Relaxed structures: Fm-3m KCl(100) on Fm-3m CaTe(100)

5 cells of KCl(100) on 5 of CaTe(100), with [03-1] along [01-3]; the film is strained by +1.9% and +1.9% in the plane and −0.2% along its normal. The learned potential PET-MAD placed the film on the substrate, for up to three pairs of terminations. DFT then relaxed up to 6 Å on each side of the interface, with the rest of the substrate held and the rest of the film rigid, and the same atoms of each slab alone.

The interface (30 Ca, 30 Cl, 30 K and 30 Te atoms), relaxed in r2SCAN+rVV10:
120
Lattice="4.497 8.994 0 -8.994 4.497 0 0 0 50.4" pbc="T T F"
Te -8.991 4.496 7.699
Te -4.494 4.496 7.699
Te 0.003 4.496 7.699
Te -4.494 8.993 7.699
Te 0.003 8.993 7.699
Ca -2.244 2.248 7.864
Ca -6.741 6.745 7.864
Ca -2.244 6.745 7.864
Ca 2.253 6.745 7.864
Ca -2.244 11.242 7.864
Ca -8.987 4.5 10.905
Ca -4.49 4.5 10.905
Ca 0.007 4.5 10.905
Ca -4.49 8.997 10.905
Ca 0.007 8.997 10.905
Te -2.246 2.25 10.957
Te -6.743 6.747 10.957
Te -2.246 6.747 10.957
Te 2.251 6.747 10.957
Te -2.246 11.244 10.957
Te 0 0 14.11
Ca -2.248 2.248 14.11
Te -4.497 4.497 14.11
Te 0 4.497 14.11
Ca -6.745 6.745 14.11
Ca -2.248 6.745 14.11
Ca 2.248 6.745 14.11
Te -4.497 8.994 14.11
Te 0 8.994 14.11
Ca -2.248 11.242 14.11
Ca 0 0 17.29
Te -2.248 2.248 17.29
Ca -4.497 4.497 17.29
Ca 0 4.497 17.29
Te -6.745 6.745 17.29
Te -2.248 6.745 17.29
Te 2.248 6.745 17.29
Ca -4.497 8.994 17.29
Ca 0 8.994 17.29
Te -2.248 11.242 17.29
Te -4.5 4.508 20.391
Te -4.495 8.994 20.429
Te -4.49 13.48 20.394
Ca -2.246 2.248 20.475
Te -0.001 4.486 20.509
Ca -2.204 6.749 20.51
Ca 2.209 6.743 20.511
Ca -6.756 6.772 20.466
Te 0.005 9.005 20.509
Ca -2.234 11.216 20.465
Ca -8.974 4.486 23.402
Ca -4.51 4.507 23.396
Ca -4.494 8.993 23.486
Te -2.246 2.247 23.664
Te -6.714 6.734 23.68
Te -2.239 6.724 23.727
Te 2.245 6.767 23.726
Te -2.274 11.255 23.679
Ca -0.017 4.435 23.772
Ca 0.019 9.058 23.771
Cl -0.355 3.777 26.735
Cl 0.312 9.733 26.731
K -3.553 4.14 27.087
K -0.026 6.755 27.137
K 3.495 9.382 27.085
Cl -6.779 4.509 27.231
K -6.297 7.613 27.173
K -2.748 10.402 27.171
Cl -3.227 7.267 27.365
Cl -5.821 10.75 27.375
Cl -0.975 0.52 30.198
K -0.455 3.639 30.19
Cl -3.589 4.006 30.196
K 0.392 9.878 30.189
K -6.781 4.51 30.257
K 3.141 6.3 30.322
Cl -0.033 6.758 30.259
K -3.205 7.219 30.319
Cl -6.368 7.644 30.301
Cl -2.689 10.369 30.3
Cl -0.486 3.61 33.368
K -3.634 4.06 33.368
Cl -6.781 4.51 33.368
Cl 3.112 6.308 33.368
K -0.036 6.758 33.368
Cl -3.184 7.208 33.368
K -6.332 7.657 33.368
K 3.562 9.456 33.368
Cl 0.414 9.906 33.368
K -2.734 10.356 33.368
K -0.486 3.61 36.481
Cl -3.634 4.06 36.481
K -6.781 4.51 36.481
K 3.112 6.308 36.481
Cl -0.036 6.758 36.481
K -3.184 7.208 36.481
Cl -6.332 7.657 36.481
Cl 3.562 9.456 36.481
K 0.414 9.906 36.481
Cl -2.734 10.356 36.481
K -0.923 0.47 39.597
Cl -0.49 3.608 39.595
K -3.621 4.068 39.597
Cl -6.786 4.507 39.595
Cl 3.107 6.306 39.595
K -0.023 6.766 39.597
Cl -3.189 7.205 39.595
K -6.319 7.665 39.597
Cl 0.409 9.904 39.595
K -2.721 10.364 39.597
K -0.483 3.61 42.686
Cl -3.632 4.057 42.706
K -6.778 4.509 42.686
K 3.115 6.308 42.686
Cl -0.034 6.755 42.706
K -3.181 7.207 42.686
Cl -6.33 7.654 42.706
Cl 3.564 9.453 42.706
K 0.417 9.906 42.686
Cl -2.732 10.352 42.706

The strained slab of Fm-3m KCl(100) alone (30 Cl and 30 K atoms), relaxed in r2SCAN+rVV10:
60
Lattice="4.497 8.994 0 -8.994 4.497 0 0 0 28.8" pbc="T T F"
Cl -0.48 3.611 6.626
K -3.638 4.053 6.648
Cl -6.782 4.508 6.625
Cl 3.12 6.311 6.625
K -0.034 6.759 6.649
Cl -3.188 7.201 6.623
Cl 0.405 9.905 6.622
K -2.745 10.352 6.649
K -0.929 0.469 6.65
K -6.321 7.657 6.651
K -0.488 3.612 9.721
Cl -3.635 4.057 9.728
K -6.781 4.509 9.722
K 3.11 6.314 9.723
Cl -0.039 6.758 9.728
K -3.186 7.206 9.724
Cl -6.334 7.659 9.727
Cl 3.556 9.458 9.726
K 0.41 9.908 9.726
Cl -2.74 10.354 9.728
Cl -0.493 3.607 12.84
K -3.641 4.057 12.84
Cl -6.789 4.507 12.84
Cl 3.104 6.306 12.84
K -0.043 6.755 12.84
Cl -3.191 7.205 12.84
K -6.339 7.655 12.84
K 3.554 9.453 12.84
Cl 0.406 9.903 12.84
K -2.742 10.353 12.84
K -0.493 3.607 15.953
Cl -3.641 4.057 15.953
K -6.789 4.507 15.953
K 3.104 6.306 15.953
Cl -0.043 6.755 15.953
K -3.191 7.205 15.953
Cl -6.339 7.655 15.953
Cl 3.554 9.453 15.953
K 0.406 9.903 15.953
Cl -2.742 10.353 15.953
K -0.93 0.468 19.07
Cl -0.498 3.605 19.068
K -3.628 4.065 19.07
Cl -6.794 4.504 19.068
Cl 3.1 6.303 19.068
K -0.031 6.763 19.07
Cl -3.196 7.203 19.068
K -6.327 7.663 19.07
Cl 0.401 9.901 19.068
K -2.729 10.361 19.07
K -0.49 3.607 22.158
Cl -3.639 4.054 22.178
K -6.786 4.506 22.158
K 3.107 6.305 22.158
Cl -0.042 6.752 22.178
K -3.188 7.205 22.158
Cl -6.337 7.652 22.178
Cl 3.556 9.45 22.178
K 0.409 9.903 22.158
Cl -2.74 10.35 22.178
